Relaxed surfaces of Zr2NTe (P63/mmc)

Miller indices refer to the conventional cell with roughly a = 3.5 Å, c = 13.0 Å. A slab's termination, or an adsorbate's site, needn't be the most stable one. Unless it was free, the lattice is the bulk crystal's, which may come from another functional.

A (0001) slab (2 N, 2 Te and 4 Zr atoms), relaxed in RPBE with the first 3 atoms held:
8
Lattice="3.5663 0 0 -1.7831 3.0885 0 0 0 25.9717" pbc="T T F"
N 0 0 10.787
Zr 1.783 1.029 11.897
Te 0 2.059 14.075
Te 1.783 1.029 7.521
Zr 0 2.059 9.614
Zr 1.783 1.029 16.252
N 0 0 17.397
Zr 0 2.059 18.462

A (0001) slab with CO added as an adsorbate (1 C, 6 N, 1 O, 6 Te and 12 Zr atoms), relaxed in RPBE with the first 15 atoms held:
26
Lattice="0 6.177 0 -5.3494 3.0885 0 0 0 25.9717" pbc="T T F"
Te -1.783 1.029 6.271
Te -3.566 4.118 6.271
Te 0 4.118 6.271
Zr -3.566 2.059 8.364
Zr 0 2.059 8.364
Zr -1.783 5.147 8.364
N 0 0 9.537
N -1.783 3.088 9.537
N -3.566 6.177 9.537
Zr -1.783 1.029 10.647
Zr -3.566 4.118 10.647
Zr 0 4.118 10.647
Te -3.566 2.059 12.825
Te 0 2.059 12.825
Te -1.783 5.147 12.825
Zr -1.809 7.194 14.883
Zr -3.552 4.126 15.004
Zr -5.317 7.207 15.071
N -3.645 6.164 16.133
N -5.347 9.233 16.146
N -1.702 3.104 16.158
Zr -1.878 5.353 17.234
Zr -0.143 1.824 17.337
Zr -3.3 2.047 17.267
C -1.639 1.065 18.587
O -2.836 6.687 18.879

A (0001) slab with CO added as an adsorbate (1 C, 6 N, 1 O, 6 Te and 12 Zr atoms), relaxed in RPBE with the first 15 atoms held:
26
Lattice="0 6.177 0 -5.3494 3.0885 0 0 0 25.9717" pbc="T T F"
Te -1.783 1.029 6.271
Te -3.566 4.118 6.271
Te 0 4.118 6.271
Zr -3.566 2.059 8.364
Zr 0 2.059 8.364
Zr -1.783 5.147 8.364
N 0 0 9.537
N -1.783 3.088 9.537
N -3.566 6.177 9.537
Zr -1.783 1.029 10.647
Zr -3.566 4.118 10.647
Zr 0 4.118 10.647
Te -3.566 2.059 12.825
Te 0 2.059 12.825
Te -1.783 5.147 12.825
Zr -1.798 1.048 14.991
Zr -3.551 4.137 14.991
Zr 0 4.072 15.036
N 0 6.129 15.923
N -1.732 3.12 16.227
N -3.618 6.208 16.227
Zr -3.64 2.202 17.227
Zr -1.709 5.29 17.227
Zr 0 1.779 17.318
C 0 0.067 18.588
O 0 4.92 18.807

A (0001) slab (6 N, 6 Te and 12 Zr atoms), relaxed in RPBE with the first 15 atoms held:
24
Lattice="0 6.177 0 -5.3494 3.0885 0 0 0 25.9717" pbc="T T F"
Te -1.783 1.029 6.271
Te -3.566 4.118 6.271
Te 0 4.118 6.271
Zr -3.566 2.059 8.364
Zr 0 2.059 8.364
Zr -1.783 5.147 8.364
N 0 0 9.537
N -1.783 3.088 9.537
N -3.566 6.177 9.537
Zr -1.783 1.029 10.647
Zr -3.566 4.118 10.647
Zr 0 4.118 10.647
Te -3.566 2.059 12.825
Te 0 2.059 12.825
Te -1.783 5.147 12.825
Zr -1.783 1.029 14.974
Zr -3.566 4.118 14.973
Zr 0 4.118 15.073
N -1.688 3.144 16.179
N 0 6.067 16.179
N -3.662 6.232 16.179
Zr 0 1.849 17.198
Zr -3.386 2.164 17.198
Zr -1.965 5.252 17.198
